Relaxed structures: P-421c Pd4Se(100) on P-4m2 InGaP2(100) [zincblende (110)]

3 cells of Pd4Se(100) on 4 of InGaP2(100), with [001] along [001]; the film is strained by +1.1% and +0.6% in the plane and −0.8% along its normal. The learned potential PET-MAD placed the film on the substrate, for up to three pairs of terminations. DFT then relaxed up to 6 Å on each side of the interface, with the rest of the substrate held and the rest of the film rigid, and the same atoms of each slab alone.

The strained slab of P-421c Pd4Se(100) alone (60 Pd and 15 Se atoms), relaxed in r2SCAN+rVV10:
75
Lattice="0 5.7092 0 -15.9386 0 0 0 0 25.6" pbc="T T F"
Pd -3.541 2.035 6.73
Pd -14.198 2.074 6.71
Pd -8.831 2.113 6.688
Pd -14.862 4.744 7.328
Pd -4.238 4.728 7.313
Pd -9.611 4.771 7.341
Pd -1.704 0.02 7.474
Pd -12.341 0.092 7.494
Pd -7.041 5.704 7.489
Pd -6.435 3.036 7.745
Pd -1.153 3.046 7.737
Pd -11.827 3.095 7.737
Se -15.683 1.124 8.302
Se -5.065 1.098 8.296
Se -10.354 1.199 8.265
Pd -14.159 2.987 9.239
Pd -8.809 3.013 9.219
Pd -3.514 2.988 9.232
Pd -13.772 0.203 9.775
Pd -8.471 0.218 9.765
Pd -3.141 0.206 9.758
Pd -11.009 4.777 9.891
Pd -5.688 4.769 9.892
Pd -0.382 4.774 9.891
Pd -11.496 1.913 10.361
Pd -6.184 1.911 10.379
Pd -0.878 1.917 10.378
Se -12.945 3.937 11.093
Se -7.634 3.946 11.096
Se -2.325 3.941 11.093
Pd -14.388 1.989 11.808
Pd -9.078 1.996 11.8
Pd -3.76 1.986 11.804
Pd -14.928 4.825 12.289
Pd -9.616 4.825 12.289
Pd -4.303 4.825 12.289
Pd -12.274 0.194 12.475
Pd -6.962 0.194 12.475
Pd -1.649 0.194 12.475
Pd -11.74 3.052 13.015
Pd -6.427 3.052 13.015
Pd -1.114 3.052 13.015
Se -15.63 1.082 13.685
Se -10.317 1.082 13.685
Se -5.004 1.082 13.685
Pd -14.194 3.043 14.387
Pd -8.881 3.043 14.387
Pd -3.568 3.043 14.387
Pd -13.675 0.234 14.908
Pd -8.362 0.234 14.908
Pd -3.049 0.234 14.908
Pd -11.043 4.827 15.043
Pd -5.73 4.827 15.043
Pd -0.417 4.827 15.043
Pd -11.49 1.998 15.582
Pd -6.177 1.998 15.582
Pd -0.864 1.998 15.582
Se -13.014 3.981 16.325
Se -7.701 3.981 16.325
Se -2.389 3.981 16.325
Pd -14.309 2.04 17.127
Pd -8.997 2.04 17.127
Pd -3.684 2.04 17.127
Pd -14.945 4.949 17.469
Pd -9.632 4.949 17.469
Pd -4.319 4.949 17.469
Pd -12.247 0.217 17.654
Pd -6.934 0.217 17.654
Pd -1.621 0.217 17.654
Pd -11.574 3.045 18.072
Pd -6.261 3.045 18.072
Pd -0.948 3.045 18.072
Se -15.676 1.092 18.907
Se -10.363 1.092 18.907
Se -5.05 1.092 18.907

The interface (24 Ga, 24 In, 48 P, 60 Pd and 15 Se atoms), relaxed in r2SCAN+rVV10:
171
Lattice="0 5.7092 0 -15.9386 0 0 0 0 50.4" pbc="T T F"
P -13.952 3.951 7.377
P -9.967 3.951 7.377
P -5.983 3.951 7.377
P -1.998 3.951 7.377
In -11.96 5.305 7.944
In -7.976 5.305 7.944
In -3.991 5.305 7.944
In -0.006 5.305 7.944
P -11.953 1.534 9.517
P -7.969 1.534 9.517
P -3.984 1.534 9.517
P 0.001 1.534 9.517
Ga -13.944 2.845 9.487
Ga -9.96 2.845 9.487
Ga -5.975 2.845 9.487
Ga -1.99 2.845 9.487
P -13.947 4.134 11.517
P -9.962 4.134 11.517
P -5.978 4.134 11.517
P -1.993 4.134 11.517
In -11.953 5.697 11.549
In -7.968 5.697 11.549
In -3.984 5.697 11.549
In 0.001 5.697 11.549
P -11.954 1.548 13.518
P -7.969 1.548 13.518
P -3.985 1.548 13.518
P 0 1.548 13.518
Ga -13.946 2.855 13.518
Ga -9.962 2.855 13.518
Ga -5.977 2.855 13.518
Ga -1.992 2.855 13.518
In -11.954 0 15.51
In -7.969 0 15.51
In -3.985 0 15.51
In 0 0 15.51
P -13.946 4.161 15.51
P -9.962 4.161 15.51
P -5.977 4.161 15.51
P -1.992 4.161 15.51
P -11.954 1.548 17.502
P -7.969 1.548 17.502
P -3.985 1.548 17.502
P 0 1.548 17.502
Ga -13.946 2.855 17.502
Ga -9.962 2.855 17.502
Ga -5.977 2.855 17.502
Ga -1.992 2.855 17.502
In -11.954 0 19.495
In -7.969 0 19.495
In -3.985 0 19.495
In 0 0 19.495
P -13.946 4.161 19.495
P -9.962 4.161 19.495
P -5.977 4.161 19.495
P -1.992 4.161 19.495
P -11.954 1.548 21.487
P -7.969 1.548 21.487
P -3.985 1.548 21.487
P 0 1.548 21.487
Ga -13.946 2.855 21.487
Ga -9.962 2.855 21.487
Ga -5.977 2.855 21.487
Ga -1.992 2.855 21.487
In -11.954 0 23.48
In -7.969 0 23.48
In -3.985 0 23.48
In 0 0 23.48
P -13.946 4.161 23.48
P -9.962 4.161 23.48
P -5.977 4.161 23.48
P -1.992 4.161 23.48
Ga -13.96 2.849 25.4
Ga -6.04 2.813 25.437
Ga -1.975 2.805 25.43
Ga -9.94 2.855 25.45
P -15.926 1.526 25.51
P -4.003 1.544 25.473
P -11.956 1.607 25.466
P -7.997 1.473 25.625
P -13.972 4.296 27.234
P -10.046 4.337 27.322
In -3.963 5.525 27.338
P -6.043 4.142 27.389
P -1.895 4.115 27.373
In -0.067 0.119 27.626
In -12.037 0.223 27.558
In -7.963 0.055 27.867
P -3.618 1.47 29.219
Ga -5.615 2.748 29.205
Ga -13.609 3.364 29.277
Ga -10.178 3.628 29.504
Ga -2.192 3.39 29.61
P -12.57 1.13 29.961
P -0.095 0.66 30.142
P -7.375 1.419 30.148
Pd -3.795 5.252 30.529
Pd -8.607 5.199 30.625
Pd -14.055 5.244 30.79
Pd -14.604 2.224 31.189
Pd -9.201 2.26 31.238
Pd -11.933 3.117 31.151
Pd -4.018 2.389 31.311
Pd -6.658 3.387 31.411
Pd -1.344 1.986 31.515
Pd -1.206 4.806 31.455
Pd -11.278 0.218 31.601
Pd -6.114 0.509 31.825
Se -9.893 4.207 32.733
Se -4.636 4.304 32.717
Se -15.107 4.211 32.852
Pd -3.125 0.501 33.218
Pd -13.649 0.509 33.307
Pd -8.454 0.464 33.292
Pd -2.564 3.353 33.712
Pd -13.109 3.323 33.773
Pd -10.608 2.157 33.909
Pd -7.922 3.335 33.885
Pd -15.883 2.197 33.984
Pd -5.271 2.232 33.997
Pd -0.585 5.172 34.508
Pd -11.133 5.137 34.558
Pd -5.856 5.153 34.578
Se -7.252 1.391 35.235
Se -1.956 1.407 35.213
Se -12.545 1.403 35.271
Pd -14.002 5.135 35.894
Pd -8.674 5.148 35.917
Pd -3.35 5.125 35.875
Pd -14.527 2.28 36.418
Pd -9.214 2.28 36.418
Pd -3.901 2.28 36.418
Pd -11.873 3.358 36.604
Pd -6.561 3.358 36.604
Pd -1.248 3.358 36.604
Pd -11.339 0.506 37.143
Pd -6.026 0.506 37.143
Pd -0.713 0.506 37.143
Se -15.229 4.245 37.814
Se -9.916 4.245 37.814
Se -4.603 4.245 37.814
Pd -13.793 0.497 38.516
Pd -8.48 0.497 38.516
Pd -3.167 0.497 38.516
Pd -13.274 3.398 39.037
Pd -7.961 3.398 39.037
Pd -2.648 3.398 39.037
Pd -10.642 2.281 39.172
Pd -5.329 2.281 39.172
Pd -0.016 2.281 39.172
Pd -11.088 5.161 39.711
Pd -5.776 5.161 39.711
Pd -0.463 5.161 39.711
Se -12.613 1.435 40.454
Se -7.3 1.435 40.454
Se -1.988 1.435 40.454
Pd -13.909 5.204 41.255
Pd -8.596 5.204 41.255
Pd -3.283 5.204 41.255
Pd -14.544 2.403 41.598
Pd -9.231 2.403 41.598
Pd -3.918 2.403 41.598
Pd -11.846 3.38 41.783
Pd -6.533 3.38 41.783
Pd -1.22 3.38 41.783
Pd -11.173 0.499 42.2
Pd -5.86 0.499 42.2
Pd -0.547 0.499 42.2
Se -15.275 4.256 43.036
Se -9.962 4.256 43.036
Se -4.649 4.256 43.036

The interface (24 Ga, 24 In, 48 P, 60 Pd and 15 Se atoms), relaxed in r2SCAN+rVV10:
171
Lattice="0 5.7092 0 -15.9386 0 0 0 0 50.4" pbc="T T F"
P -13.952 3.951 7.515
P -9.967 3.951 7.515
P -5.983 3.951 7.515
P -1.998 3.951 7.515
In -11.96 5.305 8.082
In -7.976 5.305 8.082
In -3.991 5.305 8.082
In -0.006 5.305 8.082
Ga -13.944 2.845 9.625
Ga -9.96 2.845 9.625
Ga -5.975 2.845 9.625
Ga -1.99 2.845 9.625
P -11.953 1.534 9.655
P -7.969 1.534 9.655
P -3.984 1.534 9.655
P 0.001 1.534 9.655
P -13.947 4.134 11.655
P -9.962 4.134 11.655
P -5.978 4.134 11.655
P -1.993 4.134 11.655
In -11.953 5.697 11.687
In -7.968 5.697 11.687
In -3.984 5.697 11.687
In 0.001 5.697 11.687
P -11.954 1.548 13.656
P -7.969 1.548 13.656
P -3.985 1.548 13.656
P 0 1.548 13.656
Ga -13.946 2.855 13.656
Ga -9.962 2.855 13.656
Ga -5.977 2.855 13.656
Ga -1.992 2.855 13.656
In -11.954 0 15.648
In -7.969 0 15.648
In -3.985 0 15.648
In 0 0 15.648
P -13.946 4.161 15.648
P -9.962 4.161 15.648
P -5.977 4.161 15.648
P -1.992 4.161 15.648
P -11.954 1.548 17.64
P -7.969 1.548 17.64
P -3.985 1.548 17.64
P 0 1.548 17.64
Ga -13.946 2.855 17.64
Ga -9.962 2.855 17.64
Ga -5.977 2.855 17.64
Ga -1.992 2.855 17.64
In -11.954 0 19.633
In -7.969 0 19.633
In -3.985 0 19.633
In 0 0 19.633
P -13.946 4.161 19.633
P -9.962 4.161 19.633
P -5.977 4.161 19.633
P -1.992 4.161 19.633
P -11.954 1.548 21.625
P -7.969 1.548 21.625
P -3.985 1.548 21.625
P 0 1.548 21.625
Ga -13.946 2.855 21.625
Ga -9.962 2.855 21.625
Ga -5.977 2.855 21.625
Ga -1.992 2.855 21.625
In -11.954 0 23.617
In -7.969 0 23.617
In -3.985 0 23.617
In 0 0 23.617
P -13.946 4.161 23.617
P -9.962 4.161 23.617
P -5.977 4.161 23.617
P -1.992 4.161 23.617
Ga -9.977 2.798 25.526
P -7.962 1.538 25.638
P 0 1.561 25.626
Ga -13.932 2.839 25.575
Ga -5.971 2.846 25.568
Ga -2.008 2.875 25.636
P -11.97 1.5 25.652
P -3.982 1.545 25.658
P -9.971 4.179 27.412
P -5.942 4.242 27.48
P -13.944 4.054 27.596
P -1.99 4.225 27.614
In -15.892 5.675 27.585
In -11.982 5.658 27.696
In -7.981 5.697 27.67
In -3.954 0.108 27.78
Ga -9.919 2.689 29.166
Ga -6.08 2.776 29.254
Ga -14.035 2.49 29.419
P -0.251 1.365 29.719
P -7.971 1.527 29.699
Ga -1.914 3.119 29.727
P -11.912 1.458 29.783
P -3.901 1.8 29.809
Se -4.172 4.844 30.735
Se -9.345 4.739 30.904
Se -14.141 4.986 30.868
Pd -15.667 3.048 31.283
Pd -10.9 2.91 31.457
Pd -11.433 0.089 31.641
Pd -5.242 2.813 31.557
Pd -0.402 0.145 31.704
Pd -3.195 0.944 31.992
Pd -8.594 1.147 31.957
Pd -5.993 0.035 32.054
Pd -2.435 3.874 32.176
Pd -13.834 1.189 32.365
Pd -8.003 3.845 32.654
Pd -13.356 3.935 32.833
Se -1.326 1.992 33.319
Se -6.638 1.978 33.493
Se -11.887 2.039 33.592
Pd -15.912 4.026 33.939
Pd -10.484 4.084 33.93
Pd -5.112 3.969 34.03
Pd -9.861 1.127 34.456
Pd -2.056 0.005 34.645
Pd -15.35 1.146 34.611
Pd -4.631 1.129 34.565
Pd -7.334 5.691 34.736
Pd -12.619 0.031 34.799
Pd -2.55 2.935 35.211
Pd -7.911 2.916 35.316
Pd -13.237 2.921 35.355
Se -14.666 4.882 35.943
Se -9.315 4.886 35.975
Se -3.965 4.886 35.969
Pd -10.744 2.922 36.611
Pd -5.431 2.922 36.611
Pd -0.118 2.922 36.611
Pd -11.276 0.071 37.151
Pd -5.963 0.071 37.151
Pd -0.65 0.071 37.151
Pd -13.935 1.149 37.336
Pd -8.622 1.149 37.336
Pd -3.309 1.149 37.336
Pd -13.4 4.006 37.876
Pd -8.087 4.006 37.876
Pd -2.774 4.006 37.876
Se -11.952 2.029 38.53
Se -6.639 2.029 38.53
Se -1.326 2.029 38.53
Pd -15.834 4.024 39.269
Pd -10.521 4.024 39.269
Pd -5.208 4.024 39.269
Pd -15.351 1.178 39.766
Pd -10.038 1.178 39.766
Pd -4.726 1.178 39.766
Pd -12.767 0.067 39.884
Pd -7.454 0.067 39.884
Pd -2.141 0.067 39.884
Pd -13.133 2.966 40.403
Pd -7.82 2.966 40.403
Pd -2.507 2.966 40.403
Se -14.712 4.889 41.346
Se -9.399 4.889 41.346
Se -4.086 4.889 41.346
Pd -10.749 2.941 41.933
Pd -5.436 2.941 41.933
Pd -0.123 2.941 41.933
Pd -11.368 0.292 42.196
Pd -6.056 0.292 42.196
Pd -0.743 0.292 42.196
Pd -13.881 1.252 42.354
Pd -8.568 1.252 42.354
Pd -3.255 1.252 42.354
Pd -13.17 3.91 42.886
Pd -7.857 3.91 42.886
Pd -2.544 3.91 42.886

The strained slab of P-421c Pd4Se(100) alone (60 Pd and 15 Se atoms), relaxed in r2SCAN+rVV10:
75
Lattice="0 5.7092 0 -15.9386 0 0 0 0 25.6" pbc="T T F"
Se -14.642 4.902 6.763
Se -9.331 4.902 6.763
Se -4.017 4.902 6.763
Pd -15.849 2.93 7.55
Pd -10.536 2.929 7.55
Pd -5.223 2.93 7.551
Pd -11.249 0.03 8.008
Pd -5.936 0.03 8.008
Pd -0.623 0.03 8.008
Pd -13.966 1.029 8.225
Pd -8.653 1.028 8.225
Pd -3.34 1.028 8.225
Pd -13.367 3.962 8.602
Pd -8.053 3.962 8.601
Pd -2.74 3.963 8.601
Se -11.996 2.023 9.278
Se -6.684 2.023 9.277
Se -1.37 2.023 9.277
Pd -15.825 4.002 10.063
Pd -10.511 4.001 10.063
Pd -5.198 4.001 10.063
Pd -15.337 1.196 10.603
Pd -10.024 1.195 10.603
Pd -4.711 1.196 10.603
Pd -12.652 0.063 10.72
Pd -7.339 0.063 10.72
Pd -2.027 0.064 10.721
Pd -13.177 2.942 11.246
Pd -7.864 2.942 11.246
Pd -2.552 2.942 11.246
Se -14.618 4.91 11.959
Se -9.306 4.91 11.959
Se -3.993 4.91 11.959
Pd -10.746 2.952 12.604
Pd -5.433 2.952 12.604
Pd -0.12 2.952 12.604
Pd -11.278 0.101 13.143
Pd -5.965 0.101 13.143
Pd -0.652 0.101 13.143
Pd -13.937 1.179 13.329
Pd -8.624 1.179 13.329
Pd -3.311 1.179 13.329
Pd -13.402 4.036 13.869
Pd -8.089 4.036 13.869
Pd -2.776 4.036 13.869
Se -11.954 2.059 14.523
Se -6.641 2.059 14.523
Se -1.328 2.059 14.523
Pd -15.836 4.054 15.261
Pd -10.523 4.054 15.261
Pd -5.21 4.054 15.261
Pd -15.353 1.208 15.759
Pd -10.04 1.208 15.759
Pd -4.727 1.208 15.759
Pd -12.769 0.096 15.877
Pd -7.456 0.096 15.877
Pd -2.143 0.096 15.877
Pd -13.134 2.996 16.396
Pd -7.822 2.996 16.396
Pd -2.509 2.996 16.396
Se -14.714 4.919 17.339
Se -9.401 4.919 17.339
Se -4.088 4.919 17.339
Pd -10.751 2.971 17.926
Pd -5.438 2.971 17.926
Pd -0.125 2.971 17.926
Pd -11.37 0.322 18.189
Pd -6.057 0.322 18.189
Pd -0.745 0.322 18.189
Pd -13.883 1.282 18.347
Pd -8.57 1.282 18.347
Pd -3.257 1.282 18.347
Pd -13.172 3.939 18.879
Pd -7.859 3.939 18.879
Pd -2.546 3.939 18.879
